Relaxed structures from a DFT study of an O vacancy near the interface of amorphous ZrO2 on amorphous Al2O3

They can include metastable forms and reference structures, such as a clean host or a free molecule. Learned potentials proposed many of the starting structures, and made any amorphous part.

A periodic cell (Al52O157Zr40, charge +2), relaxed in r2SCAN:
249
Lattice="11 0 0 0 11 0 0 0 23.5601" pbc="T T T"
O 7.447 7.544 0.005
Al 3.379 7.138 0.093
O 0.827 4.511 0.212
Zr 0.222 6.597 0.262
Zr 1.193 9.504 0.322
Zr 4.68 2.222 0.385
O 3.864 5.388 0.484
O 2.418 0.17 0.582
O 9.646 3.21 0.569
O 8.972 0.066 0.82
Zr 8.153 1.92 0.79
Zr 8.251 9.117 0.982
O 10.245 8.373 1.067
Zr 4.638 9.931 1.064
O 7.403 5.25 1.21
O 1.871 7.576 1.311
O 4.576 7.737 1.357
O 0.959 1.952 1.66
O 6.524 9.953 1.757
Zr 5.331 5.721 1.935
O 4.428 1.072 2.007
O 5.043 3.649 1.976
O 10.254 5.88 2.076
Zr 0.149 3.797 2.161
O 0.894 9.828 2.418
O 7.093 1.587 2.523
O 3.473 9.847 2.713
Zr 2.188 0.577 2.76
O 1.71 4.396 3.104
Zr 8.386 5.415 3.062
Zr 10.646 8.199 3.106
O 8.61 9.113 3.069
O 6.755 6.728 3.272
Zr 2.965 7.952 3.276
O 3.954 6.183 3.409
O 9.541 3.673 3.48
Zr 5.235 2.366 3.554
Zr 7.372 10.782 3.664
O 1.203 7.158 3.956
O 9.119 0.811 4.131
O 3.371 1.582 4.138
O 7.014 4.02 4.066
O 9.345 6.969 4.328
O 5.985 9.491 4.444
O 1.038 0.76 4.465
O 4.474 3.903 4.669
Zr 2.739 4.994 4.69
Zr 8.402 2.61 4.911
Zr 7.454 7.912 4.857
O 6.545 1.417 5.027
O 10.822 9.022 5.023
O 3.389 8.371 5.213
Zr 10.407 10.931 5.497
O 8.347 9.809 5.56
O 1.843 3.396 5.659
O 7.42 6.076 5.794
Zr 2.377 1.415 5.987
Zr 5.869 4.726 5.974
Zr 10.896 7.154 6.041
O 1.576 5.916 6.165
Zr 4.752 9.414 6.201
O 4.183 0.396 6.309
O 10.027 2.031 6.254
O 10.153 5.206 6.285
O 4.13 5.853 6.468
O 7.672 3.521 6.606
O 6.512 8.347 6.667
O 1.304 10.892 6.794
O 4.837 3.219 7.177
Zr 0.689 4.119 7.19
O 1.072 8.084 7.448
Zr 5.722 1.398 7.496
Zr 8.457 5.312 7.537
O 9.9 10.482 7.54
O 7.752 0.836 7.632
O 9.325 7.377 7.635
Zr 7.805 9.72 7.569
Zr 2.841 6.889 7.689
O 1.524 2.339 7.927
O 6.403 5.257 8.008
O 3.731 8.727 8.001
O 5.809 10.343 7.996
Zr 9.53 1.635 8.24
O 9.96 3.756 8.423
Zr 0.719 9.876 8.433
O 1.479 5.441 8.546
O 3.941 1.003 8.915
Zr 5.036 4.211 9.011
O 6.121 2.41 9.253
O 4.042 6.056 9.435
O 10.974 0.74 9.509
O 8.346 9.324 9.517
O 8.567 5.62 9.572
Zr 4.261 10.043 9.576
Zr 2.188 1.781 9.79
O 3.158 3.645 9.778
O 2.151 10.41 9.845
Zr 9.419 7.471 9.934
O 0.013 8.73 10.043
O 8.873 2.16 10.088
O 5.718 8.513 10.203
O 2.236 7.403 10.294
Zr 2.065 5.324 10.489
Zr 9.568 4.043 10.597
O 0.771 3.701 10.682
O 5.752 10.97 10.747
Zr 5.553 1.913 11.144
O 5.558 4.066 11.073
O 10.615 6.077 11.115
Zr 4.413 7.266 11.099
Zr 7.222 9.633 11.204
Zr 10.141 0.798 11.445
O 3.634 1.672 11.503
O 3.596 9.098 11.539
O 8.411 7.883 11.635
Zr 1.485 8.926 11.572
O 1.226 1.4 11.76
O 8.173 0.336 11.977
O 8.235 4.486 12.129
O 10.072 2.68 12.225
Al 6.527 4.891 12.214
O 3.18 5.916 12.234
O 6.132 6.607 12.221
O 10.885 10.075 12.34
Al 0.775 3.118 12.4
Al 2.669 1.177 12.925
Al 10.718 6.256 12.896
O 6.432 2.028 12.99
O 1.088 7.432 13.054
Al 7.51 7.386 13.147
O 6.901 9.15 13.213
O 0.541 4.709 13.268
Al 8.103 1.38 13.511
O 2.007 10.511 13.526
O 2.045 2.776 13.653
O 9.044 6.324 13.732
O 4.233 0.526 13.76
Al 2.668 6.594 13.837
O 9.801 0.78 13.868
O 6.581 4.634 13.972
Al 8.362 4.568 14.134
Al 0.231 10.671 14.128
O 3.467 8.183 14.311
Al 5.506 1.5 14.407
O 8.572 2.842 14.474
Al 3.494 10.006 14.486
O 4.281 5.866 14.688
Al 1.367 4.019 14.888
O 6.724 7.329 14.927
Al 6.798 9.641 14.897
O 6.96 0.521 14.977
Al 10.074 2.067 15.247
Al 5.331 4.577 15.152
O 1.787 5.791 15.234
Al 4.883 7.491 15.257
O 0.667 1.121 15.397
O 10.737 9.586 15.428
O 5.013 2.83 15.46
O 10.701 3.779 15.606
O 5.145 9.46 15.584
O 8.194 9.154 15.839
O 8.322 5.193 16.042
O 3.1 10.901 15.982
Al 8.154 7.275 16.112
Al 2.132 1.358 16.325
O 2.257 3.191 16.256
O 9.162 1.092 16.41
O 9.916 7.061 16.433
Al 9.313 10.342 16.611
Al 10.056 5.108 16.703
Al 10.998 8.431 16.714
Al 7.398 1.085 16.87
O 5.798 4.723 16.906
Al 1.865 6.192 16.944
O 4.588 7.107 16.981
O 5.481 0.891 17.231
Al 4.384 10.432 17.186
Al 5.345 2.688 17.308
O 1.598 7.91 17.324
O 7.137 2.735 17.392
Al 7.645 4.427 17.582
O 0.465 5.497 17.645
O 7.38 7.307 17.744
O 2.933 5.228 17.9
O 10.372 9.7 17.87
O 7.921 10.754 17.913
O 2.755 1.578 17.984
Al 2.524 3.406 18.037
Al 4.627 5.44 18.01
Al 5.708 7.747 18.137
O 9.416 4.291 18.247
O 5.478 9.438 18.298
O 2.978 10.085 18.382
O 4.409 3.486 18.692
Al 2.124 8.663 18.877
Al 6.94 9.987 19.094
O 1.146 3.499 19.156
O 7.432 5.203 19.225
Al 0.061 4.943 19.303
O 5.201 6.5 19.321
Al 2.757 0.506 19.511
Al 7.983 6.921 19.485
Al 10.761 10.413 19.458
O 0.937 0.673 19.728
O 9.655 6.797 19.876
O 0.664 8.96 19.858
O 7.463 8.577 19.971
O 3.034 7.889 20.147
O 7.675 2.666 20.152
Al 8.576 4.188 20.167
O 1.057 6.197 20.203
O 6.657 0.16 20.34
O 9.504 0.002 20.51
O 2.846 2.016 20.518
Al 1.097 2.327 20.477
Al 8.126 1.072 20.583
Al 4.126 3.24 20.63
O 10.245 4.124 20.741
Al 0.002 7.543 20.706
O 3.755 10.552 20.782
Al 5.561 6.056 21
Al 2.638 6.293 20.988
O 5.478 4.359 21.165
O 2.981 4.536 21.254
O 7.163 6.657 21.378
Al 3.953 8.82 21.419
Al 5.277 0.166 21.498
O 5.217 2.015 21.453
Al 6.673 3.148 21.7
Al 7.213 8.438 21.833
O 4.325 6.936 21.907
O 5.632 9.26 21.891
O 7.995 4.325 21.963
O 0.501 2.491 22.146
O 8.39 1.351 22.308
O 0.272 8.128 22.37
O 8.498 9.491 22.448
Al 9.501 10.939 22.497
Al 10.33 3.933 22.579
O 2.028 6.328 22.679
O 0.219 0.039 22.939
O 9.727 5.736 22.854
Al 7.947 5.823 23.036
Al 2.552 4.54 23.07
O 3.141 8.913 23.061
O 5.183 0.337 23.268
O 2.84 2.778 23.368
Al 1.346 1.542 23.475
O 6.555 2.816 23.478

A periodic cell (Al52O157Zr40, charge +1, net moment 1 μB), relaxed in r2SCAN:
249
Lattice="11 0 0 0 11 0 0 0 23.5601" pbc="T T T"
O 0.784 4.531 0.169
Zr 0.102 6.599 0.245
Zr 1.109 9.448 0.278
Zr 4.669 2.306 0.444
O 3.978 5.341 0.445
O 7.06 7.194 0.448
O 9.644 3.093 0.525
O 2.394 0.118 0.566
Zr 8.116 1.822 0.773
O 8.801 10.928 0.914
O 9.968 8.226 1.001
Zr 7.968 8.922 0.963
Zr 4.412 10.015 1.075
O 4.384 7.741 1.443
O 7.445 4.938 1.544
O 0.904 1.942 1.646
O 1.45 7.654 1.573
O 6.328 9.899 1.741
O 4.346 1.087 2.012
Zr 5.426 5.753 1.961
O 5.043 3.652 2.055
O 10.162 5.725 2.106
Zr 0.047 3.774 2.182
O 0.642 9.964 2.294
O 6.996 1.537 2.523
Zr 2.062 0.572 2.757
O 3.321 9.86 2.799
O 1.7 4.336 3.008
Zr 10.677 8.205 2.952
O 8.479 9.063 3.051
Zr 2.939 7.884 3.224
Zr 8.403 5.346 3.321
O 6.726 6.688 3.349
O 3.955 6.115 3.394
Zr 7.335 10.733 3.55
Zr 5.197 2.328 3.596
O 9.561 3.59 3.632
O 1.187 6.992 4.015
O 3.303 1.589 4.13
O 9.047 0.72 4.187
O 6.987 3.913 4.193
O 9.412 7.009 4.336
O 0.978 0.756 4.478
O 6.002 9.505 4.463
Zr 2.713 4.912 4.601
O 4.446 3.862 4.727
Zr 7.486 7.913 4.873
O 10.958 9.043 4.885
Zr 8.362 2.508 5.005
O 6.498 1.387 5.1
O 3.38 8.319 5.18
Zr 10.388 10.848 5.506
O 1.727 3.365 5.591
O 8.435 9.648 5.648
O 7.541 5.982 5.737
Zr 0.122 7.134 5.788
Zr 2.357 1.407 5.964
Zr 5.883 4.705 5.996
O 1.704 5.831 6.179
Zr 4.743 9.372 6.159
O 4.185 0.361 6.285
O 10.055 1.974 6.283
O 10.215 5.381 6.424
O 4.226 5.858 6.526
O 6.469 8.256 6.636
O 7.746 3.481 6.702
O 1.346 10.851 6.784
O 4.885 3.19 7.186
Zr 0.72 4.123 7.205
Zr 5.768 1.331 7.432
O 1.041 8.008 7.415
O 9.945 10.41 7.549
O 7.787 0.752 7.615
Zr 8.473 5.321 7.581
Zr 7.857 9.522 7.629
Zr 2.896 6.837 7.701
O 1.65 2.367 7.888
O 8.943 7.532 7.898
O 6.431 5.25 8.022
O 3.725 8.699 7.997
O 5.847 10.273 7.974
Zr 9.501 1.61 8.217
O 9.978 3.739 8.416
Zr 0.771 9.816 8.389
O 1.539 5.409 8.576
O 4.009 0.953 8.865
Zr 5.061 4.182 9.008
O 6.188 2.392 9.214
O 0.046 0.759 9.417
O 4.091 6.037 9.446
Zr 4.345 10 9.544
O 8.615 5.578 9.634
O 8.48 9.508 9.648
Zr 2.291 1.73 9.724
O 3.166 3.638 9.835
O 2.208 10.37 9.823
Zr 9.436 7.518 9.956
O 0.064 8.743 10.07
O 8.97 2.165 10.156
O 5.836 8.462 10.198
O 2.261 7.372 10.309
Zr 2.057 5.311 10.536
Zr 9.581 4.076 10.607
O 0.693 3.69 10.696
O 5.833 10.946 10.734
Zr 5.673 1.899 11.097
O 5.625 4.069 11.053
O 10.664 6.082 11.102
Zr 4.516 7.211 11.094
Zr 10.228 0.765 11.315
Zr 7.291 9.649 11.253
O 3.753 1.615 11.413
Zr 1.592 8.924 11.529
O 3.699 9.063 11.46
O 1.338 1.392 11.661
O 8.439 7.854 11.661
O 8.292 0.342 12.034
O 8.281 4.398 12.208
O 3.238 5.915 12.239
Al 6.548 4.794 12.308
O 6.193 6.534 12.275
O 10.936 10.139 12.337
Al 0.845 3.067 12.374
O 10.212 2.403 12.512
Al 2.777 1.198 12.836
O 6.511 2.172 12.926
Al 10.782 6.258 12.871
O 1.138 7.442 13.045
O 0.661 4.72 13.19
Al 7.557 7.354 13.175
O 6.984 9.12 13.241
O 2.139 10.485 13.395
O 2.208 2.833 13.536
Al 8.146 1.315 13.564
O 9.133 6.267 13.737
O 4.282 0.633 13.751
Al 2.727 6.628 13.828
Al 0.376 10.637 14.028
O 6.614 4.617 14.1
Al 8.408 4.524 14.164
O 3.564 8.218 14.159
Al 5.596 1.603 14.337
O 9.616 0.422 14.35
Al 3.613 10.039 14.412
O 8.65 2.792 14.5
O 4.332 5.893 14.696
O 6.95 0.556 14.754
Al 1.502 4.059 14.79
Al 6.84 9.808 14.854
O 6.814 7.355 14.966
O 0.804 1.174 15.067
Al 10.199 2.124 15.133
Al 4.906 7.562 15.21
Al 5.338 4.619 15.305
O 1.844 5.821 15.272
O 0.003 9.536 15.359
O 10.808 3.853 15.479
O 5.198 9.529 15.471
O 5.116 2.799 15.567
O 8.214 9.41 15.914
O 3.14 10.865 15.937
O 8.461 5.092 16.071
Al 9.61 10.582 16.083
Al 2.17 1.337 16.183
O 2.313 3.182 16.158
Al 8.152 7.58 16.159
Al 10.201 5.277 16.442
O 9.892 7.155 16.381
O 9.649 1.313 16.639
Al 0 8.497 16.774
O 4.283 7.476 16.852
O 5.763 5.006 17.022
Al 2.05 6.191 17.018
Al 4.361 10.249 17.178
Al 5.444 2.326 17.314
O 7.099 2.898 17.442
O 1.529 7.856 17.408
Al 7.477 4.653 17.475
O 5.494 0.623 17.596
O 0.457 5.46 17.637
O 7.3 7.334 17.67
O 10.247 9.861 17.697
Al 8.63 2.099 17.768
O 2.481 1.504 17.893
Al 2.503 3.327 17.952
O 3.037 5.16 18.037
Al 5.55 7.665 18.015
O 9.364 3.626 18.304
O 5.523 9.368 18.276
O 2.951 10.044 18.361
O 4.335 3.161 18.465
Al 4.758 4.986 18.557
O 8.185 0.751 18.751
Al 6.766 10.545 18.812
Al 2.087 8.658 18.898
O 7.674 5.335 19.116
O 1.169 3.523 19.18
O 5.174 6.558 19.289
Al 2.619 0.474 19.417
Al 0.236 5.02 19.378
Al 8.059 7.237 19.351
Al 10.543 10.439 19.393
O 9.748 6.892 19.638
O 7.762 9.139 19.553
O 0.789 0.672 19.665
O 0.573 9.021 19.748
Al 8.701 4.142 19.878
O 2.972 7.934 20.209
O 5.305 4.406 20.331
O 1.115 6.253 20.276
O 6.479 0.328 20.421
O 2.76 1.979 20.425
Al 1.019 2.271 20.431
Al 8.106 1.066 20.602
O 7.741 2.87 20.574
Al 3.936 3.234 20.623
Al 10.986 7.607 20.634
O 9.526 10.931 20.738
O 10.198 4.281 20.764
O 3.602 10.623 20.787
O 7.179 7.199 20.928
Al 5.807 6.086 21
Al 2.707 6.328 21.075
Al 7.187 8.926 21.243
O 2.942 4.537 21.36
Al 3.915 8.9 21.372
Al 5.109 0.281 21.523
O 5.026 2.244 21.604
Al 6.443 3.375 21.702
O 5.566 9.375 21.738
O 4.409 6.895 21.85
O 0.486 2.484 22.1
O 6.747 5.046 22.21
O 0.127 8.097 22.305
O 8.315 1.205 22.385
O 8.32 9.361 22.504
Al 10.403 3.9 22.622
Al 9.415 10.81 22.588
O 2.089 6.403 22.804
O 9.474 5.517 22.946
O 0.125 0.067 23.042
O 3.163 8.861 23.048
Al 2.539 4.552 23.164
O 5.074 0.396 23.276
O 2.791 2.775 23.436
O 6.586 2.824 23.436
Al 1.289 1.499 23.485
Al 7.8 5.677 23.491
Al 3.624 7.086 23.509

A periodic cell (Al52O157Zr40, charge +2), relaxed in r2SCAN:
249
Lattice="11 0 0 0 11 0 0 0 23.5601" pbc="T T T"
Zr 0.01 6.546 0.139
Al 3.247 7.089 0.132
O 0.701 4.485 0.158
Zr 4.664 2.275 0.425
Zr 1.114 9.441 0.375
O 9.608 3.116 0.549
O 2.333 0.103 0.612
O 3.719 5.363 0.569
Zr 8.149 1.784 0.768
O 10.142 8.302 1.028
Zr 8.138 9.038 1.022
Zr 4.516 9.924 1.085
O 1.672 7.5 1.299
O 8.743 10.958 1.26
O 4.407 7.718 1.422
O 7.365 5.262 1.459
O 0.873 1.926 1.674
O 6.376 9.844 1.77
O 4.33 1.096 2.012
O 5.047 3.656 1.991
Zr 5.255 5.734 1.974
O 10.189 5.871 2.088
Zr 0.037 3.787 2.162
O 0.834 9.744 2.425
O 6.969 1.572 2.528
Zr 2.13 0.582 2.77
O 3.399 9.85 2.758
O 1.647 4.347 3.051
Zr 10.621 8.051 3.053
O 8.529 8.971 3.096
Zr 8.299 5.382 3.284
Zr 2.907 7.942 3.291
O 3.888 6.168 3.436
O 6.623 6.725 3.378
O 9.492 3.641 3.537
Zr 7.393 10.772 3.533
Zr 5.2 2.349 3.584
O 1.187 7.05 3.98
O 9.089 0.765 4.147
O 3.325 1.583 4.143
O 6.957 3.949 4.142
O 9.349 6.941 4.368
O 0.998 0.737 4.455
O 6.008 9.543 4.463
Zr 2.653 4.968 4.638
O 4.42 3.91 4.669
Zr 7.44 7.929 4.867
Zr 8.37 2.541 4.963
O 10.852 8.962 4.97
O 6.513 1.409 5.07
O 3.379 8.378 5.196
Zr 10.401 10.848 5.48
O 1.766 3.378 5.611
O 8.398 9.739 5.588
O 7.484 5.993 5.73
Zr 2.352 1.411 5.974
Zr 5.829 4.741 5.973
Zr 10.914 7.133 6.032
O 10.048 1.991 6.243
O 1.596 5.891 6.192
Zr 4.757 9.424 6.169
O 4.172 0.401 6.307
O 10.173 5.189 6.285
O 4.151 5.874 6.488
O 7.698 3.463 6.665
O 6.502 8.305 6.664
O 1.32 10.854 6.756
O 4.848 3.23 7.174
Zr 0.715 4.113 7.201
Zr 5.753 1.401 7.436
Zr 8.476 5.269 7.528
O 1.082 8.061 7.452
O 9.927 10.449 7.533
O 7.775 0.8 7.603
Zr 7.826 9.678 7.562
Zr 2.863 6.878 7.709
O 9.328 7.351 7.653
O 1.627 2.346 7.891
O 6.42 5.271 7.991
O 3.749 8.725 7.992
O 5.834 10.338 7.956
Zr 9.526 1.628 8.189
O 9.987 3.734 8.409
Zr 0.771 9.862 8.404
O 1.504 5.426 8.57
O 4.018 0.998 8.908
Zr 5.062 4.22 9.009
O 6.184 2.429 9.206
O 0.047 0.767 9.402
O 4.088 6.063 9.436
O 8.415 9.327 9.51
O 8.612 5.579 9.581
Zr 4.334 10.023 9.553
Zr 2.285 1.771 9.751
O 3.162 3.668 9.803
O 2.208 10.398 9.817
Zr 9.475 7.46 9.911
O 8.937 2.148 10.093
O 0.045 8.763 10.052
O 5.795 8.489 10.186
O 2.247 7.387 10.271
Zr 2.05 5.326 10.522
Zr 9.577 4.036 10.599
O 0.71 3.703 10.722
O 5.843 10.958 10.727
Zr 5.655 1.911 11.09
O 5.625 4.085 11.052
O 10.676 6.083 11.097
Zr 4.504 7.229 11.094
Zr 7.302 9.619 11.197
Zr 10.242 0.742 11.291
O 3.731 1.696 11.453
Zr 1.572 8.902 11.53
O 3.669 9.076 11.469
O 8.471 7.856 11.613
O 1.316 1.404 11.674
O 8.321 0.29 11.977
O 8.298 4.431 12.161
O 3.227 5.92 12.227
O 6.209 6.583 12.237
Al 6.579 4.85 12.258
O 10.97 10.126 12.316
O 10.117 2.434 12.369
Al 0.774 3.066 12.414
Al 2.764 1.224 12.867
O 6.56 2.102 12.901
Al 10.768 6.255 12.882
O 1.146 7.424 13.026
Al 7.589 7.374 13.16
O 7.004 9.143 13.199
O 0.545 4.683 13.266
Al 8.212 1.339 13.498
O 2.117 10.566 13.46
O 2.068 2.758 13.634
O 4.313 0.633 13.734
O 9.112 6.312 13.705
Al 2.756 6.636 13.835
O 6.64 4.652 14.032
Al 0.364 10.632 14.033
Al 8.429 4.56 14.165
O 3.546 8.262 14.183
O 9.658 0.429 14.272
Al 5.624 1.601 14.333
Al 3.605 10.075 14.425
O 8.677 2.812 14.463
O 4.383 5.978 14.661
O 7.021 0.586 14.833
Al 6.875 9.786 14.831
Al 1.425 4.041 14.872
O 6.822 7.401 14.964
Al 5.376 4.698 15.234
O 1.92 5.784 15.242
Al 4.924 7.624 15.219
O 10.967 9.415 15.249
O 0.653 1.077 15.374
Al 10.083 2.102 15.351
O 5.096 2.908 15.428
O 5.224 9.562 15.465
O 10.777 3.776 15.627
O 8.232 9.378 15.898
O 3.163 10.91 15.946
O 8.412 5.121 16.005
Al 9.652 10.506 16.011
O 2.315 3.166 16.205
Al 8.161 7.525 16.196
Al 2.146 1.328 16.273
O 9.88 7.097 16.477
O 9.203 1.155 16.6
Al 10.134 5.142 16.689
Al 0.036 8.421 16.705
O 4.362 7.49 16.878
O 5.762 4.891 17.011
Al 2.128 6.197 16.988
Al 4.462 10.37 17.126
O 5.608 0.834 17.153
Al 7.539 1.176 17.174
Al 5.336 2.584 17.2
O 1.611 7.887 17.327
O 7.102 2.846 17.443
Al 7.54 4.564 17.441
O 0.613 5.482 17.58
O 10.344 9.854 17.6
O 7.314 7.366 17.74
O 2.565 1.509 17.956
Al 2.493 3.366 17.986
O 3.11 5.191 18.054
Al 5.579 7.739 18.064
O 9.543 4.24 18.214
O 5.615 9.49 18.264
O 3.062 10.046 18.36
O 4.32 3.177 18.527
Al 4.82 5.033 18.598
O 7.921 0.426 18.68
Al 2.143 8.655 18.844
O 7.493 5.22 19.109
O 1.14 3.493 19.179
Al 0.112 4.978 19.26
Al 6.882 10.144 19.267
Al 10.641 10.419 19.262
O 5.214 6.627 19.353
Al 2.68 0.442 19.458
Al 7.971 7.032 19.469
O 0.857 0.616 19.669
O 9.69 6.744 19.677
O 0.569 8.954 19.668
Al 8.688 4.125 19.788
O 7.699 8.802 19.967
O 1.059 6.17 20.208
O 2.939 7.895 20.197
O 5.274 4.404 20.346
Al 1.024 2.243 20.43
Al 8.081 1.089 20.532
O 2.759 1.929 20.485
O 7.702 2.858 20.523
O 9.531 10.969 20.508
O 6.508 0.27 20.59
Al 3.931 3.196 20.602
Al 10.974 7.541 20.562
O 10.136 4.128 20.768
O 3.641 10.528 20.822
Al 2.633 6.268 21.027
Al 5.648 6.013 21.119
O 7.23 6.813 21.124
O 2.925 4.481 21.354
Al 3.906 8.768 21.443
Al 5.105 0.184 21.588
O 5.003 2.213 21.62
Al 6.412 3.332 21.713
Al 7.207 8.481 21.772
O 4.265 6.867 21.924
O 5.576 9.233 21.862
O 0.471 2.406 22.115
O 0.077 8.049 22.263
Al 9.561 10.803 22.277
O 8.502 1.202 22.355
O 6.413 4.952 22.446
Al 10.337 3.813 22.585
O 8.467 9.47 22.558
O 1.921 6.307 22.685
O 9.401 5.49 22.898
O 0.119 10.983 23.042
Al 2.458 4.506 23.133
O 3.059 8.861 23.085
O 5.057 0.349 23.313
Al 7.691 5.814 23.322
O 6.616 2.679 23.413
Al 1.291 1.495 23.507
O 2.763 2.742 23.456
O 7.232 7.521 23.531

A periodic cell (Al52O157Zr40, charge +2), relaxed in r2SCAN:
249
Lattice="11 0 0 0 11 0 0 0 23.5601" pbc="T T T"
O 0.681 4.505 0.088
Al 3.289 7.131 0.05
Zr 0.101 6.566 0.191
Zr 4.686 2.249 0.406
Zr 1.155 9.489 0.423
O 2.363 0.148 0.611
O 9.648 3.107 0.595
O 3.677 5.405 0.556
Zr 8.15 1.836 0.866
Zr 8.197 9.081 1.015
O 10.199 8.357 1.068
Zr 4.563 9.949 1.056
O 1.68 7.511 1.202
O 8.759 0.004 1.315
O 4.432 7.74 1.372
O 7.362 5.248 1.476
O 0.917 1.949 1.679
O 6.413 9.847 1.751
Zr 5.227 5.729 1.944
O 4.372 1.086 1.994
O 5.018 3.658 1.977
O 10.133 5.825 1.98
Zr 0.02 3.796 2.179
O 0.883 9.777 2.451
O 6.968 1.593 2.567
O 3.422 9.867 2.714
Zr 2.16 0.608 2.795
O 1.621 4.382 3.069
Zr 10.618 8.116 3.106
O 8.535 8.985 3.102
Zr 8.268 5.385 3.317
Zr 2.939 7.971 3.293
O 3.887 6.179 3.413
O 6.615 6.74 3.365
Zr 5.206 2.375 3.595
O 9.488 3.647 3.554
Zr 7.408 10.78 3.559
O 1.206 7.087 3.897
O 3.344 1.597 4.149
O 9.102 0.784 4.157
O 6.943 3.947 4.151
O 9.363 6.939 4.351
O 1.015 0.755 4.476
O 6.009 9.546 4.454
O 4.412 3.932 4.667
Zr 2.647 5 4.654
Zr 7.432 7.941 4.864
Zr 8.368 2.544 5.003
O 10.848 8.982 5
O 6.522 1.413 5.087
O 3.382 8.413 5.175
Zr 10.405 10.888 5.519
O 1.797 3.399 5.648
O 8.393 9.767 5.588
O 7.49 5.995 5.699
Zr 2.356 1.418 6.012
Zr 5.808 4.768 5.982
Zr 10.864 7.159 6.097
O 1.565 5.933 6.179
Zr 4.762 9.444 6.182
O 4.17 0.414 6.301
O 10.025 1.985 6.277
O 10.163 5.186 6.302
O 4.123 5.908 6.447
O 7.678 3.481 6.682
O 6.505 8.315 6.66
O 1.301 10.877 6.786
O 4.854 3.256 7.185
Zr 0.71 4.128 7.223
Zr 5.747 1.42 7.47
Zr 8.463 5.266 7.54
O 1.081 8.092 7.467
O 9.339 7.361 7.626
Zr 7.816 9.705 7.572
O 9.915 10.464 7.559
O 7.772 0.82 7.651
Zr 2.849 6.904 7.709
O 1.569 2.337 7.921
O 5.824 10.351 7.942
O 6.403 5.311 7.974
O 3.747 8.745 7.983
Zr 9.54 1.622 8.267
O 9.983 3.74 8.432
Zr 0.741 9.886 8.46
O 1.519 5.444 8.563
O 3.984 1.015 8.885
Zr 5.086 4.226 9.038
O 6.168 2.429 9.237
O 4.09 6.067 9.436
O 10.998 0.741 9.515
O 8.39 9.303 9.503
O 8.594 5.61 9.569
Zr 4.306 10.057 9.556
Zr 2.246 1.792 9.792
O 3.212 3.657 9.787
O 2.192 10.435 9.832
Zr 9.461 7.461 9.936
O 0.057 8.721 10.05
O 8.911 2.166 10.127
O 5.782 8.518 10.172
O 2.281 7.409 10.289
Zr 2.112 5.336 10.515
Zr 9.604 4.055 10.622
O 0.82 3.702 10.656
O 5.833 10.978 10.687
Zr 5.639 1.91 11.137
O 5.615 4.062 11.089
O 10.656 6.073 11.108
Zr 4.485 7.28 11.09
Zr 7.278 9.63 11.194
Zr 10.191 0.83 11.467
O 3.715 1.637 11.469
O 3.666 9.126 11.478
O 8.473 7.878 11.634
Zr 1.554 8.94 11.574
O 1.291 1.421 11.748
O 8.219 0.337 11.972
O 8.27 4.483 12.149
O 3.271 5.919 12.216
O 6.192 6.601 12.215
O 10.152 2.721 12.252
Al 6.556 4.875 12.275
O 10.953 10.089 12.313
Al 0.861 3.147 12.387
Al 2.744 1.196 12.906
Al 10.794 6.272 12.886
O 6.496 2.047 12.985
O 1.159 7.449 13.037
Al 7.571 7.374 13.147
O 0.703 4.767 13.216
O 6.949 9.139 13.188
Al 8.152 1.374 13.515
O 2.094 10.511 13.472
O 2.152 2.804 13.608
O 9.131 6.32 13.734
O 4.29 0.581 13.783
O 9.863 0.777 13.826
Al 2.768 6.593 13.815
O 6.653 4.658 14.035
Al 0.312 10.667 14.089
Al 8.429 4.57 14.17
O 3.569 8.207 14.171
Al 5.583 1.532 14.419
Al 3.582 10.016 14.45
O 8.625 2.831 14.486
O 4.412 5.891 14.688
O 7.055 0.523 14.937
Al 1.516 4.05 14.864
O 6.775 7.329 14.922
Al 6.875 9.638 14.87
Al 10.163 2.077 15.193
O 1.978 5.799 15.245
Al 4.917 7.548 15.209
O 0.745 1.112 15.307
Al 5.453 4.654 15.298
O 10.835 9.553 15.371
O 5.171 2.875 15.48
O 10.814 3.794 15.488
O 5.223 9.489 15.523
O 8.288 9.124 15.767
O 8.41 5.184 16.042
O 3.136 10.833 15.971
Al 8.182 7.256 16.128
O 2.385 3.141 16.189
Al 2.178 1.303 16.28
O 9.271 1.076 16.367
O 9.965 7.049 16.482
Al 9.388 10.314 16.535
Al 10.264 5.166 16.608
Al 0.097 8.393 16.66
Al 7.503 1.065 16.82
O 4.295 7.358 16.867
Al 2.315 6.223 16.987
O 5.553 0.855 17.135
O 5.873 4.683 17.101
Al 4.422 10.396 17.188
Al 5.475 2.639 17.278
O 1.633 7.875 17.359
O 7.274 2.669 17.522
O 0.782 5.422 17.491
Al 7.887 4.362 17.638
O 7.274 7.359 17.696
O 10.429 9.677 17.796
O 7.972 10.716 17.825
O 2.642 1.487 17.959
Al 2.607 3.346 17.951
Al 5.523 7.728 18.032
O 9.667 4.33 18.101
O 3.236 5.141 18.065
O 5.524 9.454 18.342
O 2.98 10.044 18.399
O 4.398 3.121 18.633
Al 4.942 4.99 18.639
Al 2.063 8.663 18.89
O 1.253 3.409 19.097
Al 0.188 4.808 19.101
Al 6.998 10.097 19.103
O 7.586 5.189 19.192
O 5.25 6.623 19.353
Al 7.867 7.022 19.403
Al 10.664 10.401 19.387
Al 2.699 0.47 19.486
O 0.874 0.603 19.729
O 9.525 6.531 19.933
O 7.794 8.791 19.942
O 0.523 8.907 19.854
O 1.045 6.136 20.074
O 2.947 7.913 20.188
O 6.676 0.437 20.299
O 9.427 0.184 20.408
Al 1.003 2.282 20.44
O 5.326 4.427 20.409
Al 8.799 4.8 20.52
O 2.747 1.937 20.555
Al 3.963 3.175 20.565
Al 10.912 7.404 20.57
O 10.39 3.982 20.701
Al 8.106 1.398 20.764
O 7.838 3.155 20.832
O 3.763 10.583 20.771
Al 2.602 6.276 20.944
O 7.19 6.797 21.107
Al 5.59 6.061 21.153
O 2.962 4.508 21.309
Al 3.959 8.833 21.391
Al 5.275 0.218 21.471
O 5.088 2.211 21.579
Al 7.289 8.477 21.734
O 5.686 9.298 21.724
Al 6.368 3.472 21.792
O 4.268 6.961 21.927
O 0.481 2.315 22.164
Al 9.574 10.84 22.218
O 10.856 7.838 22.261
O 8.528 1.221 22.466
O 9.115 5.177 22.494
O 8.491 9.528 22.526
Al 10.362 3.713 22.571
O 6.209 5.062 22.592
O 1.933 6.339 22.611
O 3.093 8.927 23.048
O 0.135 10.882 22.968
Al 2.471 4.538 23.082
O 5.144 0.343 23.238
Al 7.637 5.777 23.348
O 2.799 2.784 23.437
Al 1.373 1.535 23.524
O 6.629 2.736 23.457
O 7.374 7.527 23.498
